Relaxed surfaces of CrBi6N6Ca15Mn2 (P4/mmm)

Miller indices refer to the conventional cell with roughly a = 4.9 Å, c = 26.9 Å. A slab's termination, or an adsorbate's site, needn't be the most stable one. Unless it was free, the lattice is the bulk crystal's, which may come from another functional.

A (001) slab (12 Bi, 30 Ca, 2 Cr, 4 Mn and 12 N atoms), relaxed in r2SCAN+rVV10 with the first 34 atoms held:
60
Lattice="4.9034 0 0 0 9.8111 0 0 0 39.7203" pbc="T T F"
Ca 0 0 14.177
Bi 2.452 2.453 14.186
Ca 0 4.906 14.177
Bi 2.452 7.358 14.186
Ca 2.452 0 16.613
Ca 0 2.453 16.611
Ca 2.452 4.906 16.613
Ca 0 7.358 16.611
N 0 0 16.659
N 0 4.906 16.659
Mn 0 0 18.691
Bi 2.452 2.453 18.69
Mn 0 4.906 18.691
Bi 2.452 7.358 18.69
N 0 0 20.731
N 0 4.906 20.731
Ca 2.452 0 20.764
Ca 0 2.453 20.767
Ca 2.452 4.906 20.764
Ca 0 7.358 20.767
Ca 0 0 23.194
Bi 2.452 2.453 23.194
Ca 0 4.906 23.194
Bi 2.452 7.358 23.194
Ca 2.452 0 25.623
Ca 0 2.453 25.621
Ca 2.452 4.906 25.623
Ca 0 7.358 25.621
N 0 0 25.656
N 0 4.906 25.656
Mn 0 0 27.697
Bi 2.452 2.453 27.698
Mn 0 4.906 27.697
Bi 2.452 7.358 27.698
Ca 2.452 0 7.615
Ca 2.452 4.906 7.615
Ca 0 2.453 7.661
Ca 0 7.358 7.661
N 0 0 7.765
N 0 4.906 7.765
Bi 2.452 2.453 9.641
Bi 2.452 7.358 9.641
Cr 0 0 9.721
Cr 0 4.906 9.721
Ca 0 2.453 11.736
Ca 0 7.358 11.736
N 0 0 11.755
Ca 2.452 0 11.77
N 0 4.906 11.755
Ca 2.452 4.906 11.77
N 0 0 29.708
N 0 4.906 29.708
Ca 2.452 0 29.812
Ca 0 2.453 29.808
Ca 2.452 4.906 29.812
Ca 0 7.358 29.808
Bi 2.452 2.453 32.139
Bi 2.452 7.358 32.139
Ca 0 0 32.179
Ca 0 4.906 32.179

A (001) slab (12 Bi, 30 Ca, 2 Cr, 4 Mn and 12 N atoms), relaxed in r2SCAN+rVV10 with the first 34 atoms held:
60
Lattice="4.9034 0 0 0 9.8111 0 0 0 39.7026" pbc="T T F"
Cr 0 0 12.056
Bi 2.452 2.453 12.056
Cr 0 4.906 12.056
Bi 2.452 7.358 12.056
N 0 0 14.166
Ca 2.452 0 14.182
Ca 0 2.453 14.186
N 0 4.906 14.166
Ca 2.452 4.906 14.182
Ca 0 7.358 14.186
Ca 0 0 16.593
Bi 2.452 2.453 16.602
Ca 0 4.906 16.593
Bi 2.452 7.358 16.602
Ca 2.452 0 19.029
Ca 0 2.453 19.027
Ca 2.452 4.906 19.029
Ca 0 7.358 19.027
N 0 0 19.075
N 0 4.906 19.075
Mn 0 0 21.107
Bi 2.452 2.453 21.106
Mn 0 4.906 21.107
Bi 2.452 7.358 21.106
N 0 0 23.147
N 0 4.906 23.147
Ca 2.452 0 23.18
Ca 0 2.453 23.183
Ca 2.452 4.906 23.18
Ca 0 7.358 23.183
Ca 0 0 25.61
Bi 2.452 2.453 25.61
Ca 0 4.906 25.61
Bi 2.452 7.358 25.61
Ca 0 0 7.55
Bi 2.452 2.453 7.616
Ca 0 4.906 7.55
Bi 2.452 7.358 7.616
Ca 2.452 0 9.922
Ca 0 2.453 9.927
Ca 2.452 4.906 9.922
Ca 0 7.358 9.927
N 0 0 10.052
N 0 4.906 10.052
N 0 0 28.043
Ca 2.452 0 28.029
Ca 0 2.453 28.026
N 0 4.906 28.043
Ca 2.452 4.906 28.029
Ca 0 7.358 28.026
Mn 0 0 30.079
Mn 0 4.906 30.079
Bi 2.452 2.453 30.167
Bi 2.452 7.358 30.167
N 0 0 32.034
N 0 4.906 32.034
Ca 2.452 0 32.211
Ca 0 2.453 32.217
Ca 2.452 4.906 32.211
Ca 0 7.358 32.217

A (100) slab (24 Bi, 60 Ca, 4 Cr, 8 Mn and 24 N atoms, net moment 1.3 μB), relaxed in r2SCAN+rVV10 with the first 60 atoms held:
120
Lattice="4.9034 0 0 0 27.1076 0 0 0 32.1895" pbc="T T F"
Bi 2.452 0 12.416
Ca 0 2.13 12.416
Bi 2.452 4.546 12.416
Ca 0 6.971 12.416
Bi 2.452 9.05 12.416
Ca 0 11.127 12.416
Bi 2.452 13.554 12.416
Ca 0 15.981 12.416
Bi 2.452 18.058 12.416
Ca 0 20.137 12.416
Bi 2.452 22.562 12.416
Ca 0 24.978 12.416
Cr 0 0 14.868
N 0 2.11 14.868
Ca 2.452 2.126 14.868
Ca 0 4.537 14.868
N 0 7.019 14.868
Ca 2.452 6.973 14.868
Mn 0 9.051 14.868
N 0 11.091 14.868
Ca 2.452 11.124 14.868
Ca 0 13.554 14.868
N 0 16.016 14.868
Ca 2.452 15.983 14.868
Mn 0 18.057 14.868
N 0 20.089 14.868
Ca 2.452 20.135 14.868
Ca 0 22.57 14.868
N 0 24.998 14.868
Ca 2.452 24.982 14.868
Bi 2.452 0 17.321
Ca 0 2.13 17.321
Bi 2.452 4.546 17.321
Ca 0 6.971 17.321
Bi 2.452 9.05 17.321
Ca 0 11.127 17.321
Bi 2.452 13.554 17.321
Ca 0 15.981 17.321
Bi 2.452 18.058 17.321
Ca 0 20.137 17.321
Bi 2.452 22.562 17.321
Ca 0 24.978 17.321
Cr 0 0 19.774
N 0 2.11 19.774
Ca 2.452 2.126 19.774
Ca 0 4.537 19.774
N 0 7.019 19.774
Ca 2.452 6.973 19.774
Mn 0 9.051 19.774
N 0 11.091 19.774
Ca 2.452 11.124 19.774
Ca 0 13.554 19.774
N 0 16.016 19.774
Ca 2.452 15.983 19.774
Mn 0 18.057 19.774
N 0 20.089 19.774
Ca 2.452 20.135 19.774
Ca 0 22.57 19.774
N 0 24.998 19.774
Ca 2.452 24.982 19.774
Ca 0 2.295 7.475
Ca 0 6.855 7.5
Bi 2.452 9.047 7.469
Ca 0 11.258 7.497
Ca 0 15.849 7.497
Bi 2.452 18.061 7.469
Ca 0 20.252 7.5
Ca 0 24.813 7.475
Bi 2.452 0 7.603
Bi 2.452 4.528 7.685
Bi 2.452 13.554 7.682
Bi 2.452 22.579 7.685
Cr 0 0 9.585
Mn 0 9.051 9.812
Mn 0 18.057 9.812
N 0 1.992 9.884
N 0 7.028 9.918
Ca 2.452 6.972 9.942
N 0 11.056 9.92
Ca 2.452 11.135 9.941
Ca 2.452 15.973 9.941
N 0 16.051 9.92
N 0 20.079 9.918
Ca 2.452 20.135 9.942
N 0 25.116 9.884
Ca 2.452 2.115 9.97
Ca 0 4.566 9.96
Ca 0 13.554 9.96
Ca 0 22.541 9.96
Ca 2.452 24.992 9.97
Bi 2.452 0 22.165
Ca 0 2.081 22.174
Ca 0 6.945 22.218
Ca 0 11.18 22.227
Ca 0 15.928 22.227
Ca 0 20.162 22.218
Ca 0 25.026 22.174
Bi 2.452 4.521 22.336
Bi 2.452 9.054 22.314
Bi 2.452 13.554 22.272
Bi 2.452 18.053 22.314
Bi 2.452 22.587 22.336
N 0 1.823 24.631
N 0 7.054 24.632
Mn 0 9.062 24.552
N 0 11.037 24.627
N 0 16.07 24.627
Mn 0 18.046 24.552
N 0 20.054 24.632
N 0 25.285 24.631
Cr 0 0 24.681
Ca 2.452 2.022 24.747
Ca 2.452 25.085 24.747
Ca 0 4.66 24.777
Ca 2.452 7.001 24.789
Ca 2.452 11.155 24.79
Ca 0 13.554 24.813
Ca 2.452 15.952 24.79
Ca 2.452 20.107 24.789
Ca 0 22.447 24.777

A (102) slab (24 Bi, 60 Ca, 4 Cr, 8 Mn and 24 N atoms, net moment 0.6 μB), relaxed in r2SCAN+rVV10 with the first 66 atoms held:
120
Lattice="4.9034 0 0 0 28.8285 0 0 0 33.4567" pbc="T T F"
Ca 2.452 1.34 12.073
N 0 1.355 12.067
Bi 2.452 8.448 12.108
Bi 2.452 22.823 12.123
N 0 15.438 12.187
Ca 2.452 15.469 12.176
Ca 0 20.87 12.83
Ca 0 6.177 12.931
Mn 0 13.519 12.882
Ca 0 27.901 12.893
N 0 11.608 13.573
Ca 2.452 11.565 13.589
Bi 2.452 4.174 13.656
Bi 2.452 18.588 13.656
N 0 25.568 13.738
Ca 2.452 25.611 13.722
Ca 0 2.171 14.38
Ca 0 9.275 14.418
Mn 0 23.657 14.429
Ca 0 16.306 14.482
N 0 21.738 15.124
Ca 2.452 21.707 15.135
N 0 6.992 15.244
Ca 2.452 7.007 15.239
Bi 2.452 14.353 15.188
Bi 2.452 28.728 15.203
Ca 0 12.398 15.896
Cr 0 5.009 15.962
Ca 0 19.423 15.962
Ca 0 26.447 16.028
N 0 3.025 16.68
Ca 2.452 3.01 16.685
Bi 2.452 10.118 16.721
Bi 2.452 24.493 16.735
N 0 17.107 16.8
Ca 2.452 17.138 16.789
Ca 0 22.54 17.442
Ca 0 0.742 17.506
Ca 0 7.846 17.543
Mn 0 15.189 17.494
Ca 2.452 13.235 18.202
N 0 13.278 18.186
Bi 2.452 5.843 18.268
Bi 2.452 20.257 18.268
Ca 2.452 27.28 18.335
N 0 27.237 18.351
Ca 0 3.84 18.993
Ca 0 10.944 19.031
Mn 0 25.326 19.042
Ca 0 17.975 19.094
N 0 23.408 19.737
Ca 2.452 23.377 19.748
Bi 2.452 1.569 19.815
Bi 2.452 16.022 19.801
N 0 8.662 19.857
Ca 2.452 8.677 19.851
Ca 0 14.067 20.509
Cr 0 6.678 20.575
Ca 0 21.092 20.575
Ca 0 28.117 20.641
N 0 4.694 21.293
Ca 2.452 4.679 21.298
Bi 2.452 11.787 21.334
Bi 2.452 26.162 21.348
N 0 18.777 21.413
Ca 2.452 18.808 21.401
Ca 2.452 13.954 7.524
Bi 2.452 21.267 7.487
N 0 13.522 7.751
Ca 0 19.026 8.185
Ca 0 4.482 8.447
Mn 0 11.822 8.45
Ca 0 25.87 8.395
Ca 2.452 9.895 8.878
Bi 2.452 2.598 9.029
N 0 9.922 9.072
Bi 2.452 16.947 9.132
Ca 2.452 23.764 9.178
N 0 23.881 9.233
Mn 0 21.864 9.456
Ca 0 0.654 9.817
Ca 0 14.761 9.771
Ca 0 7.72 9.852
Bi 2.452 27.065 10.343
Ca 2.452 20.016 10.45
N 0 20.082 10.362
Bi 2.452 12.676 10.531
N 0 5.363 10.566
Ca 2.452 5.366 10.701
Cr 0 3.351 11.312
Ca 0 10.745 11.321
Ca 0 17.727 11.329
Ca 0 24.676 11.473
Ca 0 24.23 22.039
Ca 0 2.463 22.07
Ca 0 9.506 22.092
Mn 0 16.84 22.173
Bi 2.452 7.473 22.81
Ca 2.452 14.886 22.84
N 0 14.97 22.816
Ca 2.452 0.171 22.9
N 0 0.118 23.043
Bi 2.452 22.008 23.048
Ca 0 5.446 23.6
Ca 0 19.543 23.663
Mn 0 27.06 23.654
Ca 0 12.64 23.76
N 0 25.205 24.286
Bi 2.452 3.147 24.426
N 0 10.066 24.415
Bi 2.452 17.706 24.465
Ca 2.452 25.394 24.463
Ca 2.452 10.401 24.69
Ca 0 1.099 25.128
Cr 0 8.403 25.092
Ca 0 23.164 25.145
Ca 0 15.647 25.186
N 0 6.719 25.635
Ca 2.452 6.329 25.844
Bi 2.452 13.445 25.76
